Relaxed crystal structures

MgCdSe2 (I-42d), relaxed in r2SCAN:
{"group": "I-42d", "cell": {"a": 6.031, "c": 12.091}, "sites": [["Mg", "4a", 0, 0, 0], ["Cd", "4b", 0, 0, 0.5], ["Se", "8d", 0.2376, 0.25, 0.125]]}
